Relaxed crystal structures

K3ReN3 (P21/c), relaxed in r2SCAN:
{"group": "P2_1/c", "cell": {"a": 7.457, "b": 6.774, "c": 10.914, "beta": 95.07}, "sites": [["K", "4e", 0.0416, 0.1006, 0.1575], ["K", "4e", 0.3675, 0.1787, 0.928], ["K", "4e", 0.3645, 0.6774, 0.8073], ["Re", "4e", 0.1532, 0.5762, 0.0637], ["N", "4e", 0.1052, 0.0658, 0.4063], ["N", "4e", 0.24, 0.6814, 0.5411], ["N", "4e", 0.2886, 0.0577, 0.6777]]}

Cs3ReN3 (P21/c), relaxed in r2SCAN:
{"group": "P2_1/c", "cell": {"a": 8.102, "b": 7.397, "c": 11.833, "beta": 95.36}, "sites": [["Cs", "4e", 0.039, 0.0969, 0.1586], ["Cs", "4e", 0.3567, 0.1826, 0.9312], ["Cs", "4e", 0.3688, 0.6814, 0.8089], ["Re", "4e", 0.1424, 0.568, 0.0614], ["N", "4e", 0.0977, 0.0589, 0.4146], ["N", "4e", 0.2245, 0.7107, 0.5447], ["N", "4e", 0.2666, 0.0574, 0.6662]]}

Rb3TcN3 (P21/c), relaxed in r2SCAN:
{"group": "P2_1/c", "cell": {"a": 7.726, "b": 7.002, "c": 11.308, "beta": 95.41}, "sites": [["Rb", "4e", 0.0366, 0.0941, 0.1561], ["Rb", "4e", 0.3653, 0.1807, 0.9307], ["Rb", "4e", 0.3631, 0.6798, 0.8064], ["Tc", "4e", 0.1468, 0.5681, 0.0606], ["N", "4e", 0.1008, 0.0637, 0.4078], ["N", "4e", 0.2329, 0.6997, 0.5403], ["N", "4e", 0.2765, 0.0672, 0.6677]]}

Li3ReN3 (P21/c), relaxed in r2SCAN:
{"group": "P2_1/c", "cell": {"a": 5.875, "b": 5.719, "c": 9.651, "beta": 90.21}, "sites": [["Li", "4e", 0.156, 0.1373, 0.2028], ["Li", "4e", 0.3534, 0.1373, 0.9179], ["Li", "4e", 0.3839, 0.685, 0.8085], ["Re", "4e", 0.1653, 0.6075, 0.0787], ["N", "4e", 0.1693, 0.0622, 0.4029], ["N", "4e", 0.2681, 0.6023, 0.5667], ["N", "4e", 0.3072, 0.0377, 0.7159]]}

Li3TcN3 (P21/c), relaxed in r2SCAN:
{"group": "P2_1/c", "cell": {"a": 5.834, "b": 5.719, "c": 9.577, "beta": 90.85}, "sites": [["Li", "4e", 0.1524, 0.1332, 0.1974], ["Li", "4e", 0.3553, 0.1422, 0.916], ["Li", "4e", 0.3813, 0.6917, 0.8122], ["Tc", "4e", 0.1645, 0.6045, 0.0761], ["N", "4e", 0.1697, 0.0625, 0.4], ["N", "4e", 0.2657, 0.6073, 0.5597], ["N", "4e", 0.3084, 0.0415, 0.7131]]}

Na3WN3 (P21/c), no spin, relaxed in r2SCAN:
{"group": "P2_1/c", "cell": {"a": 6.516, "b": 6.412, "c": 10.446, "beta": 91.79}, "sites": [["Na", "4e", 0.0816, 0.1174, 0.1633], ["Na", "4e", 0.3593, 0.148, 0.9178], ["Na", "4e", 0.3859, 0.6971, 0.811], ["W", "4e", 0.1616, 0.5938, 0.0716], ["N", "4e", 0.1346, 0.0595, 0.4111], ["N", "4e", 0.261, 0.6443, 0.5473], ["N", "4e", 0.2916, 0.0364, 0.7049]]}

Na3TcN3 (P21/c), relaxed in r2SCAN:
{"group": "P2_1/c", "cell": {"a": 6.672, "b": 6.276, "c": 9.957, "beta": 94.88}, "sites": [["Na", "4e", 0.0669, 0.1126, 0.1552], ["Na", "4e", 0.3695, 0.1734, 0.9182], ["Na", "4e", 0.3618, 0.6894, 0.8098], ["Tc", "4e", 0.1612, 0.5868, 0.0642], ["N", "4e", 0.1213, 0.0671, 0.3933], ["N", "4e", 0.2468, 0.6497, 0.5332], ["N", "4e", 0.3149, 0.0535, 0.6858]]}

K3TcN3 (P21/c), relaxed in r2SCAN:
{"group": "P2_1/c", "cell": {"a": 7.413, "b": 6.772, "c": 10.875, "beta": 95.15}, "sites": [["K", "4e", 0.0422, 0.1016, 0.1559], ["K", "4e", 0.3679, 0.1811, 0.9283], ["K", "4e", 0.3615, 0.682, 0.8061], ["Tc", "4e", 0.1511, 0.5734, 0.0618], ["N", "4e", 0.1058, 0.0634, 0.4034], ["N", "4e", 0.2368, 0.6847, 0.5392], ["N", "4e", 0.2881, 0.064, 0.6725]]}

K2TcN3 (Cmcm), relaxed in r2SCAN:
{"group": "Cmcm", "cell": {"a": 11.837, "b": 6.79, "c": 5.977}, "sites": [["K", "8g", 0.1516, 0.2879, 0.25], ["Tc", "4c", 0, 0.8345, 0.25], ["N", "4a", 0, 0, 0], ["N", "8g", 0.1201, 0.6886, 0.25]]}

Na3ReN3 (P21/c), relaxed in r2SCAN:
{"group": "P2_1/c", "cell": {"a": 6.685, "b": 6.289, "c": 10.038, "beta": 94.11}, "sites": [["Na", "4e", 0.0673, 0.1119, 0.1603], ["Na", "4e", 0.369, 0.1696, 0.9183], ["Na", "4e", 0.3683, 0.6868, 0.8126], ["Re", "4e", 0.1622, 0.5914, 0.0673], ["N", "4e", 0.125, 0.0672, 0.3982], ["N", "4e", 0.2501, 0.6451, 0.5377], ["N", "4e", 0.3132, 0.0442, 0.6921]]}

Rb3ReN3 (P21/c), relaxed in r2SCAN:
{"group": "P2_1/c", "cell": {"a": 7.78, "b": 6.996, "c": 11.34, "beta": 95.51}, "sites": [["Rb", "4e", 0.0362, 0.0936, 0.1572], ["Rb", "4e", 0.3646, 0.1778, 0.9302], ["Rb", "4e", 0.3656, 0.675, 0.8073], ["Re", "4e", 0.1492, 0.5704, 0.0623], ["N", "4e", 0.0993, 0.0668, 0.4105], ["N", "4e", 0.2365, 0.6967, 0.5416], ["N", "4e", 0.2775, 0.0615, 0.6728]]}
